Crystal record: Li2InBS4 (Aem2)

This crystal was derived from Ag2InBS4 (I-4; itself a constructed crystal) by replacing Ag by Li, then rearranging the Li and In atoms into a pattern of space group Aem2.

Method
We optimised the atoms and lattice with plane-wave PBEsol in GPAW, keeping the symmetry. We then ran the hybrid HSE06 (VASP) on the result. For comparison we relaxed it with the machine-learned potential PET-MAD-S 1.6.

Computing times, on virtual CPUs of a shared Intel Xeon server
Method | k-points | One run
PBEsol (GPAW) | 4×4×3 | 2.8 min on 2 CPUs
r2SCAN (VASP) | 4×4×3 | not given
SCAN+rVV10 (VASP) | 4×4×3 | not given
r2SCAN0 (VASP) | 2×2×2 | not given
HSE06 (VASP) | 2×2×2 | not given
PET-MAD-S 1.6 | n/a | under 1 s on 1 CPU
One run is the wall time to compute the 16-atom cell from scratch, at fixed geometry with those k-points, plus any analysis of its bands, orbitals and charges, which differs between methods.

The formation energy's elemental references include the S8 molecule.

Structure
Orthorhombic, Aem2 (No. 39), with a = 7.844 Å, b = 7.875 Å, c = 9.649 Å
B 4c (0.255, 1/4, 0.248)
S 4c (0.070, 1/4, 0.126), 4c (0.481, 1/4, 0.154), 8d (0.242, 0.044, 0.357)
Li 4a (0, 0, 0.009), 4c (0.194, 1/4, 0.756)
In 4b (1/2, 0, 0.494)

Stability
At 0 K, PET-MAD-S 1.6 finds no imaginary vibration in a supercell of 64 atoms. In PBEsol another ordering, of space group I-4, lies 31 meV/atom lower.

Properties
Property | Method and value
Band gap (eV) | PBEsol gives 2.17, HSE06 gives 3.31
Formation energy (eV/atom) | PBEsol gives −0.849, PET-MAD-S 1.6 gives −0.999
Volume per atom (Å³) | PBEsol gives 18.63, PET-MAD-S 1.6 gives 19.03
Bulk modulus (GPa) | PET-MAD-S 1.6 gives 47
Harmonic-mean electron mass (m_e) | PBEsol gives 0.395

In PBEsol the gap is direct in this ordered cell; the valence edge is mainly S p; the conduction edge is mainly S p, In s and S s. r2SCAN0 typically makes a semiconductor's gap 0.7 eV too wide. The hybrid r2SCAN0 in the program VASP disagrees on the band gap, giving 4.28 eV.